Relaxed structures: Pm-3m BaSnO3(100) on P-43m Cu3NbSe4(100)

4 cells of BaSnO3(100) on 2 of Cu3NbSe4(100), with [001] along [011]; the film is strained by −3.6% and −3.6% in the plane and +2.6% along its normal. The learned potential PET-MAD placed the film on the substrate, for up to three pairs of terminations. DFT then relaxed up to 6 Å on each side of the interface, with the rest of the substrate held and the rest of the film rigid, and the same atoms of each slab alone.

The interface (20 Ba, 24 Cu, 8 Nb, 60 O, 32 Se and 20 Sn atoms), relaxed in r2SCAN+rVV10:
164
Lattice="5.6223 5.6223 0 -5.6223 5.6223 0 0 0 56" pbc="T T F"
Cu 2.804 2.813 6.717
Se -1.383 4.239 7.831
Se 1.382 7.003 7.828
Se 1.373 1.376 7.852
Se -1.377 9.865 7.851
Nb 2.81 8.432 9.163
Nb 2.809 2.81 9.301
Cu -0.012 2.856 9.254
Cu -2.77 5.608 9.252
Cu 2.76 5.633 9.253
Cu 0.01 8.381 9.253
Se 4.21 7.029 10.623
Se 1.406 9.831 10.623
Se 1.393 4.223 10.689
Se -1.401 7.014 10.687
Cu -2.811 2.811 12.046
Cu 2.811 2.811 12.046
Se 1.397 1.397 13.442
Se -1.397 4.226 13.442
Se 4.226 4.226 13.442
Se 1.397 7.019 13.442
Nb -2.811 2.811 14.857
Cu 0 2.811 14.857
Nb 2.811 2.811 14.857
Cu -2.811 5.622 14.857
Cu 2.811 5.622 14.857
Cu 0 8.433 14.857
Se -1.397 1.397 16.271
Se -4.226 4.226 16.271
Se 1.397 4.226 16.271
Se -1.397 7.019 16.271
Cu -2.811 2.811 17.668
Cu 2.811 2.811 17.668
Se 1.397 1.397 19.065
Se -1.397 4.226 19.065
Se 4.226 4.226 19.065
Se 1.397 7.019 19.065
Nb -2.811 2.811 20.479
Cu 0 2.811 20.479
Nb 2.811 2.811 20.479
Cu -2.811 5.622 20.479
Cu 2.811 5.622 20.479
Cu 0 8.433 20.479
Se -1.397 1.397 21.893
Se -4.226 4.226 21.893
Se 1.397 4.226 21.893
Se -1.397 7.019 21.893
Cu -2.815 8.427 23.291
Cu 2.795 8.426 23.292
Se -1.391 4.179 24.653
Se 4.201 4.221 24.658
Se -4.197 7.009 24.661
Se 1.366 7.051 24.65
Cu -0.007 2.761 26.05
Cu -2.73 5.637 26.037
Cu 2.763 5.628 25.997
Cu -0.009 8.457 26.038
Nb -2.8 2.8 26.12
Nb 2.791 2.826 26.118
Se -4.241 4.335 27.394
Se 1.293 4.289 27.364
Se 4.239 6.894 27.391
Se -1.351 7.02 27.437
Cu -2.259 4.074 28.748
O -0.777 3.2 29.864
O -3.029 5.459 30.11
Sn 0.948 4.293 30.234
O -0.232 0.312 30.339
O 2.519 5.539 30.318
O -0.304 5.864 30.313
Sn -1.871 7.135 30.267
Sn 3.767 7.087 30.256
O 2.203 8.379 30.291
O -0.652 8.716 30.304
Sn 0.905 9.933 30.334
O 2.125 2.679 30.353
Ba -1.855 4.307 32.348
Ba 0.948 7.099 32.325
Ba 0.962 1.487 32.425
O 0.887 4.25 32.351
Ba 3.734 4.301 32.363
O -1.879 7.088 32.373
O 3.809 7.17 32.352
O 0.972 9.938 32.394
O 2.222 5.835 34.445
O -0.326 2.76 34.516
O 2.483 3.025 34.492
Sn 0.943 4.299 34.488
O -0.591 5.57 34.495
O 5.029 5.572 34.492
O -3.395 5.831 34.506
Sn -1.859 7.109 34.492
Sn 3.758 7.114 34.487
O -0.323 8.38 34.483
O 2.49 8.649 34.496
Sn 0.948 9.917 34.501
Ba 0.948 1.487 36.606
Ba -1.863 4.298 36.606
O 0.948 4.298 36.606
Ba 3.759 4.298 36.606
O -1.863 7.109 36.606
Ba 0.948 7.109 36.606
O 3.759 7.109 36.606
O 0.948 9.92 36.606
O -0.458 2.892 38.722
O 2.353 2.892 38.722
Sn 0.948 4.298 38.722
O -3.269 5.704 38.722
O -0.458 5.704 38.722
O 2.353 5.704 38.722
O 5.165 5.704 38.722
Sn -1.863 7.109 38.722
Sn 3.759 7.109 38.722
O -0.458 8.515 38.722
O 2.353 8.515 38.722
Sn 0.948 9.92 38.722
Ba 0.948 1.487 40.838
Ba -1.863 4.298 40.838
O 0.948 4.298 40.838
Ba 3.759 4.298 40.838
O -1.863 7.109 40.838
Ba 0.948 7.109 40.838
O 3.759 7.109 40.838
O 0.948 9.92 40.838
O -0.458 2.892 42.954
O 2.353 2.892 42.954
Sn 0.948 4.298 42.954
O -3.269 5.704 42.954
O -0.458 5.704 42.954
O 2.353 5.704 42.954
O 5.165 5.704 42.954
Sn -1.863 7.109 42.954
Sn 3.759 7.109 42.954
O -0.458 8.515 42.954
O 2.353 8.515 42.954
Sn 0.948 9.92 42.954
Ba 0.947 1.486 45.045
Ba -1.864 4.297 45.045
Ba 3.758 4.297 45.045
Ba 0.947 7.108 45.045
O 0.948 4.298 45.064
O -1.864 7.109 45.064
O 3.759 7.109 45.064
O 0.948 9.92 45.064
O -0.457 2.89 47.171
O 2.354 2.89 47.169
Sn 0.949 4.296 47.187
O -3.268 5.702 47.171
O -0.457 5.701 47.169
O 2.355 5.702 47.171
O 5.165 5.701 47.169
Sn -1.862 7.107 47.187
Sn 3.76 7.107 47.187
O -0.456 8.513 47.171
O 2.354 8.512 47.169
Sn 0.949 9.918 47.187
Ba 0.95 1.487 49.2
Ba -1.861 4.298 49.2
Ba 3.761 4.298 49.2
Ba 0.95 7.109 49.2
O 0.949 4.295 49.27
O -1.862 7.106 49.27
O 3.76 7.106 49.27
O 0.949 9.918 49.27

The strained slab of Pm-3m BaSnO3(100) alone (20 Ba, 60 O and 20 Sn atoms), relaxed in r2SCAN+rVV10:
100
Lattice="5.6223 5.6223 0 -5.6223 5.6223 0 0 0 33.6" pbc="T T F"
O 2.183 2.734 7.286
O -0.628 3.055 7.287
O -3.118 5.545 7.284
O 2.505 5.545 7.284
O -0.308 5.866 7.288
O 5.314 5.866 7.288
O 2.183 8.357 7.286
O -0.627 8.677 7.287
Sn 0.938 4.301 7.358
Sn -1.873 7.112 7.358
Sn 3.749 7.112 7.358
Sn 0.938 9.923 7.358
Ba 0.937 1.49 9.385
Ba -1.873 4.301 9.385
O 0.939 4.301 9.428
Ba 3.749 4.301 9.385
O -1.874 7.112 9.428
Ba 0.937 7.112 9.386
O 3.748 7.112 9.427
O 0.939 9.923 9.427
O -0.318 2.746 11.536
O 2.493 3.046 11.537
Sn 0.938 4.302 11.547
O -0.618 5.557 11.537
O 5.004 5.557 11.537
O -3.429 5.857 11.537
O 2.193 5.857 11.537
Sn -1.874 7.113 11.547
Sn 3.748 7.113 11.547
O -0.318 8.368 11.536
O 2.493 8.668 11.537
Sn 0.938 9.924 11.547
Ba 0.937 1.491 13.659
Ba -1.874 4.302 13.659
O 0.937 4.302 13.659
Ba 3.748 4.302 13.659
O -1.874 7.113 13.659
Ba 0.937 7.113 13.659
O 3.748 7.113 13.659
O 0.937 9.925 13.659
O -0.469 2.897 15.775
O 2.342 2.897 15.775
Sn 0.937 4.302 15.775
O -3.28 5.708 15.775
O -0.469 5.708 15.775
O 2.342 5.708 15.775
O 5.154 5.708 15.775
Sn -1.874 7.113 15.775
Sn 3.748 7.113 15.775
O -0.469 8.519 15.775
O 2.342 8.519 15.775
Sn 0.937 9.925 15.775
Ba 0.937 1.491 17.892
Ba -1.874 4.302 17.892
O 0.937 4.302 17.892
Ba 3.748 4.302 17.892
O -1.874 7.113 17.892
Ba 0.937 7.113 17.892
O 3.748 7.113 17.892
O 0.937 9.925 17.892
O -0.469 2.897 20.008
O 2.342 2.897 20.008
Sn 0.937 4.302 20.008
O -3.28 5.708 20.008
O -0.469 5.708 20.008
O 2.342 5.708 20.008
O 5.154 5.708 20.008
Sn -1.874 7.113 20.008
Sn 3.748 7.113 20.008
O -0.469 8.519 20.008
O 2.342 8.519 20.008
Sn 0.937 9.925 20.008
Ba 0.936 1.49 22.099
Ba -1.875 4.301 22.099
O 0.937 4.302 22.118
Ba 3.747 4.301 22.099
O -1.874 7.113 22.118
Ba 0.936 7.112 22.099
O 3.748 7.113 22.118
O 0.937 9.924 22.118
O -0.467 2.895 24.224
O 2.343 2.894 24.223
Sn 0.938 4.301 24.241
O -3.278 5.706 24.224
O -0.468 5.706 24.223
O 2.344 5.706 24.224
O 5.154 5.706 24.223
Sn -1.873 7.112 24.241
Sn 3.749 7.112 24.241
O -0.467 8.517 24.224
O 2.343 8.517 24.223
Sn 0.938 9.923 24.241
Ba 0.939 1.491 26.254
Ba -1.872 4.302 26.254
O 0.938 4.3 26.324
Ba 3.751 4.302 26.254
O -1.873 7.111 26.324
Ba 0.939 7.113 26.254
O 3.749 7.111 26.324
O 0.938 9.922 26.324

The interface (20 Ba, 24 Cu, 8 Nb, 60 O, 32 Se and 20 Sn atoms), relaxed in r2SCAN+rVV10:
164
Lattice="5.6223 5.6223 0 -5.6223 5.6223 0 0 0 56" pbc="T T F"
Cu 2.804 2.813 6.525
Se -1.383 4.239 7.639
Se 1.382 7.003 7.636
Se 1.373 1.376 7.66
Se -1.377 9.865 7.659
Nb 2.81 8.432 8.971
Nb 2.809 2.81 9.11
Cu -0.012 2.856 9.062
Cu -2.77 5.608 9.06
Cu 2.76 5.633 9.062
Cu 0.01 8.381 9.061
Se 4.21 7.029 10.431
Se 1.406 9.831 10.431
Se 1.393 4.223 10.497
Se -1.401 7.014 10.495
Cu -2.811 2.811 11.854
Cu 2.811 2.811 11.854
Se 1.397 1.397 13.25
Se -1.397 4.226 13.25
Se 4.226 4.226 13.25
Se 1.397 7.019 13.25
Nb -2.811 2.811 14.665
Cu 0 2.811 14.665
Nb 2.811 2.811 14.665
Cu -2.811 5.622 14.665
Cu 2.811 5.622 14.665
Cu 0 8.433 14.665
Se -1.397 1.397 16.079
Se -4.226 4.226 16.079
Se 1.397 4.226 16.079
Se -1.397 7.019 16.079
Cu -2.811 2.811 17.476
Cu 2.811 2.811 17.476
Se 1.397 1.397 18.873
Se -1.397 4.226 18.873
Se 4.226 4.226 18.873
Se 1.397 7.019 18.873
Nb -2.811 2.811 20.287
Cu 0 2.811 20.287
Nb 2.811 2.811 20.287
Cu -2.811 5.622 20.287
Cu 2.811 5.622 20.287
Cu 0 8.433 20.287
Se -1.397 1.397 21.701
Se -4.226 4.226 21.701
Se 1.397 4.226 21.701
Se -1.397 7.019 21.701
Cu -2.808 2.814 23.063
Cu 2.814 2.814 23.117
Se -1.39 4.231 24.437
Se 1.398 7.018 24.439
Se -4.211 7.031 24.511
Se -1.402 9.84 24.51
Nb -2.806 2.814 25.844
Cu 0.011 2.861 25.865
Cu -2.76 5.631 25.867
Cu 2.77 5.619 25.866
Cu -0.002 8.39 25.866
Nb -2.807 8.436 25.968
Se -1.391 1.4 27.274
Se -4.22 4.227 27.276
Se 1.374 4.256 27.291
Se -1.365 6.995 27.291
Cu -2.804 2.814 28.539
O -2.803 2.814 30.374
Ba 0.083 2.818 30.438
Ba 2.82 5.548 30.443
Ba -2.805 5.699 30.443
Ba -0.068 8.429 30.438
O -5.614 5.622 30.466
O 0.008 5.622 30.475
O -2.803 8.435 30.512
O -1.181 3.977 32.509
O -3.968 4.436 32.518
Sn -5.614 5.623 32.522
Sn 0.008 5.623 32.526
O 3.985 6.811 32.516
O 1.198 7.269 32.508
O 1.196 1.621 32.571
Sn -2.803 2.812 32.56
O 1.629 4.436 32.581
O -1.612 6.812 32.579
Sn -2.803 8.435 32.573
O -1.179 9.625 32.572
O -2.802 2.812 34.671
Ba 0.01 2.816 34.698
O -5.614 5.624 34.66
Ba -2.807 5.625 34.7
O 0.008 5.624 34.66
Ba 2.825 5.622 34.7
O -2.803 8.434 34.682
Ba 0.008 8.431 34.698
O -1.397 1.407 36.788
Sn -2.803 2.812 36.788
O -4.208 4.218 36.788
O -1.397 4.218 36.788
O 1.414 4.218 36.788
Sn -5.614 5.624 36.788
Sn 0.009 5.624 36.788
O -4.208 7.029 36.788
O -1.397 7.029 36.788
O 1.414 7.029 36.788
Sn -2.803 8.435 36.788
O -1.397 9.84 36.788
O -2.803 2.812 38.904
Ba 0.009 2.812 38.904
O -5.614 5.624 38.904
Ba -2.803 5.624 38.904
O 0.009 5.624 38.904
Ba 2.82 5.624 38.904
O -2.803 8.435 38.904
Ba 0.009 8.435 38.904
O -1.397 1.407 41.02
Sn -2.803 2.812 41.02
O -4.208 4.218 41.02
O -1.397 4.218 41.02
O 1.414 4.218 41.02
Sn -5.614 5.624 41.02
Sn 0.009 5.624 41.02
O -4.208 7.029 41.02
O -1.397 7.029 41.02
O 1.414 7.029 41.02
Sn -2.803 8.435 41.02
O -1.397 9.84 41.02
O -2.803 2.812 43.136
Ba 0.009 2.812 43.136
O -5.614 5.624 43.136
Ba -2.803 5.624 43.136
O 0.009 5.624 43.136
Ba 2.82 5.624 43.136
O -2.803 8.435 43.136
Ba 0.009 8.435 43.136
O -1.396 1.405 45.246
Sn -2.801 2.811 45.24
O -4.207 4.216 45.246
O -1.395 4.216 45.247
O 1.415 4.216 45.246
Sn -5.612 5.622 45.24
Sn 0.01 5.622 45.24
O -4.206 7.027 45.247
O -1.396 7.027 45.246
O 1.416 7.027 45.247
Sn -2.801 8.433 45.24
O -1.395 9.838 45.247
O -2.801 2.81 47.349
O -5.612 5.621 47.349
O 0.01 5.621 47.349
O -2.801 8.432 47.349
Ba 0.009 2.811 47.4
Ba -2.802 5.622 47.4
Ba 2.82 5.622 47.4
Ba 0.009 8.433 47.4
Sn -2.8 2.81 49.417
Sn -5.611 5.622 49.417
Sn 0.011 5.621 49.417
Sn -2.8 8.433 49.417
O -1.397 1.402 49.468
O -4.208 4.213 49.468
O -1.393 4.214 49.476
O 1.414 4.213 49.468
O -4.204 7.025 49.476
O -1.397 7.024 49.468
O 1.418 7.025 49.476
O -1.393 9.836 49.476

The strained slab of Pm-3m BaSnO3(100) alone (20 Ba, 60 O and 20 Sn atoms), relaxed in r2SCAN+rVV10:
100
Lattice="5.6223 5.6223 0 -5.6223 5.6223 0 0 0 33.6" pbc="T T F"
O -2.801 2.813 7.292
Ba 0.009 2.813 7.323
O -5.613 5.624 7.292
Ba -2.802 5.625 7.323
O 0.009 5.624 7.292
Ba 2.821 5.624 7.323
O -2.801 8.435 7.292
Ba 0.01 8.436 7.323
O 1.195 1.628 9.391
Sn -2.801 2.813 9.372
O -1.175 3.998 9.392
O -3.987 4.439 9.391
O 1.636 4.439 9.392
Sn -5.613 5.624 9.372
Sn 0.009 5.624 9.372
O -1.617 6.809 9.392
O 4.005 6.809 9.392
O 1.195 7.25 9.391
Sn -2.801 8.435 9.372
O -1.175 9.62 9.391
O -2.802 2.813 11.506
Ba 0.01 2.813 11.541
O -5.613 5.624 11.506
Ba -2.801 5.624 11.541
O 0.01 5.625 11.506
Ba 2.821 5.624 11.541
O -2.802 8.435 11.506
Ba 0.01 8.435 11.541
O -1.396 1.408 13.626
Sn -2.802 2.813 13.626
O -4.207 4.219 13.626
O -1.396 4.219 13.626
O 1.415 4.219 13.626
Sn -5.613 5.625 13.626
Sn 0.009 5.625 13.626
O -4.207 7.03 13.626
O -1.396 7.03 13.626
O 1.415 7.03 13.626
Sn -2.802 8.436 13.626
O -1.396 9.841 13.626
O -2.802 2.813 15.742
Ba 0.01 2.813 15.742
O -5.613 5.625 15.742
Ba -2.802 5.625 15.742
O 0.009 5.625 15.742
Ba 2.821 5.625 15.742
O -2.802 8.436 15.742
Ba 0.009 8.436 15.742
O -1.396 1.408 17.858
Sn -2.802 2.813 17.858
O -4.207 4.219 17.858
O -1.396 4.219 17.858
O 1.415 4.219 17.858
Sn -5.613 5.625 17.858
Sn 0.009 5.625 17.858
O -4.207 7.03 17.858
O -1.396 7.03 17.858
O 1.415 7.03 17.858
Sn -2.802 8.436 17.858
O -1.396 9.841 17.858
O -2.802 2.813 19.975
Ba 0.01 2.813 19.975
O -5.613 5.625 19.975
Ba -2.802 5.625 19.975
O 0.009 5.625 19.975
Ba 2.821 5.625 19.975
O -2.802 8.436 19.975
Ba 0.009 8.436 19.975
O -1.395 1.406 22.084
Sn -2.8 2.812 22.078
O -4.206 4.217 22.084
O -1.394 4.217 22.086
O 1.416 4.217 22.084
Sn -5.611 5.623 22.078
Sn 0.011 5.623 22.078
O -4.205 7.028 22.086
O -1.395 7.029 22.084
O 1.417 7.028 22.086
Sn -2.8 8.434 22.078
O -1.394 9.839 22.086
O -2.8 2.811 24.188
Ba 0.01 2.812 24.239
O -5.612 5.622 24.188
Ba -2.801 5.623 24.239
O 0.011 5.622 24.188
Ba 2.821 5.623 24.239
O -2.8 8.434 24.188
Ba 0.01 8.434 24.239
O -1.396 1.403 26.306
Sn -2.799 2.811 26.256
O -4.207 4.214 26.306
O -1.392 4.215 26.314
O 1.415 4.214 26.306
Sn -5.61 5.622 26.256
Sn 0.012 5.622 26.256
O -4.204 7.026 26.314
O -1.396 7.025 26.306
O 1.419 7.026 26.314
Sn -2.799 8.434 26.256
O -1.392 9.837 26.314
